Relaxed point defects in La4Pd3Bi8 (P-4m2)

Each is one defect in a periodic cell, named by the atoms that it adds and removes. Nearby atoms may have rearranged, and its site needn't be the most stable one. Unless it was free, the lattice is the bulk crystal's, which may come from another functional.

One Pd vacancy (Bi32La16Pd11), relaxed in r2SCAN+rVV10:
59
Lattice="9.2917 0 0 9.2917 9.2917 0 18.5834 0 19.8273" pbc="T T T"
Pd 2.351 2.351 0
Pd 6.94 2.351 0
Pd 4.646 4.646 0
Pd 9.292 4.646 0.01
Pd 6.94 6.94 0
Pd 11.643 6.94 0
Bi 2.251 0 1.443
Bi 7.041 0 1.443
Bi 6.949 4.646 1.566
Bi 11.634 4.646 1.566
La 9.292 2.298 2.338
La 9.292 6.994 2.338
La 4.646 2.262 2.356
La 13.938 7.03 2.356
Bi 9.292 0 5.003
Bi 13.938 0 5.016
Bi 11.613 2.315 4.992
Bi 16.262 2.315 4.992
Bi 13.938 4.646 4.979
Bi 18.583 4.646 4.969
Bi 16.262 6.976 4.992
Bi 20.904 6.976 4.992
La 11.612 0 7.678
La 16.263 0 7.678
La 16.27 4.646 7.662
La 20.897 4.646 7.662
Bi 13.938 2.331 8.478
Bi 18.583 2.32 8.484
Bi 18.583 6.972 8.484
Bi 23.229 6.96 8.478
Pd 11.619 2.327 9.914
Pd 16.256 2.327 9.914
Pd 16.256 6.964 9.914
Pd 20.911 6.964 9.914
Bi 11.611 0 11.343
Bi 16.264 0 11.343
Bi 16.252 4.646 11.35
Bi 20.915 4.646 11.35
La 18.583 2.321 12.15
La 18.583 6.971 12.15
La 13.938 2.314 12.165
La 23.229 6.978 12.165
Bi 18.583 0 14.824
Bi 16.268 2.321 14.835
Bi 20.899 2.321 14.835
Bi 18.583 4.646 14.811
Bi 23.229 4.646 14.849
Bi 20.899 6.971 14.835
Bi 25.56 6.971 14.835
Bi 13.938 0 14.858
La 20.881 0 17.489
La 25.577 0 17.489
La 25.613 4.646 17.471
La 30.137 4.646 17.471
Bi 23.229 2.342 18.261
Bi 32.521 6.949 18.261
Bi 27.875 2.251 18.384
Bi 27.875 7.041 18.384
Pd 23.229 0 19.817
